Crystal record: K2NaSbS2Se2 (Fmm2)

This crystal was built from Na3NbS2Se2 (Fmm2; itself a constructed crystal) by replacing Nb by Sb, then replacing 66.7% of the Na by K in an ordered pattern.

r2SCAN: meta-GGA DFT (our DFT code), gave the structure
HSE06: hybrid DFT (our DFT code), at the r2SCAN geometry
PBEsol: plane-wave DFT (our DFT code), relaxed for itself
PET-OMAD-S+D3(BJ): machine-learned potential, relaxed for itself

Computing times, on virtual CPUs of a shared AMD EPYC server
Method | k-points | One run
r2SCAN (our DFT code) | 5×5×5 | 1.8 min on 1 CPU
PBEsol (our DFT code) | 5×5×5 | 62 s on 1 CPU
MN15-L (VASP) | 5×5×5 | not given
HSE06 (our DFT code) | 3×3×3 | 75 s on 1 CPU
HSE12s (VASP) | 3×3×3 | not given
PET-OMAD-S+D3(BJ) | n/a | under 1 s on 1 CPU
One run is the wall time to compute the 8-atom cell from scratch, at fixed geometry with those k-points, plus any analysis of its bands, orbitals and charges, which differs between methods.

Spin-orbit coupling is left out of the properties listed below, though the crystal holds Sb. The formation energy's elemental references include the S8 molecule.

Orthorhombic, Fmm2 (No. 42), with a = 11.187 Å, b = 11.261 Å, c = 7.272 Å
Na 4a (0, 0, 0.983)
K 8b (1/4, 1/4, 0.461)
S 8c (0, 0.1678, 0.276)
Se 8d (0.3224, 0, 0.177)
Sb 4a (0, 0, 0.469)

Property | r2SCAN | HSE06 | PBEsol | PET-OMAD-S+D3(BJ)
Band gap (eV) | 2.02 | 2.67 | 1.48 | n/a
Formation energy (eV/atom) | −1.017 | n/a | −0.828 | −0.896
Volume per atom (Å³) | 28.63 | n/a | 27.65 | 25.38
Mean static permittivity | 8.1 | n/a | 9.0 | n/a
Bulk modulus (GPa) | n/a | n/a | 18 | 24
Harmonic-mean electron mass (m_e) | 0.812 | n/a | 0.697 | n/a
Harmonic-mean hole mass (m_e) | 1.17 | n/a | 1.06 | n/a
Long-wavelength refractive index | 2.05 | n/a | 2.21 | n/a
Shear modulus (GPa) | n/a | n/a | 7 | 12

In r2SCAN the gap is direct; the valence edge is mainly Se p; the conduction edge is mainly Se p, Sb s and S p.

At 0 K, r2SCAN finds no imaginary vibration at the zone centre, though PET-OMAD-S+D3(BJ) finds a vibration that is very soft or unstable.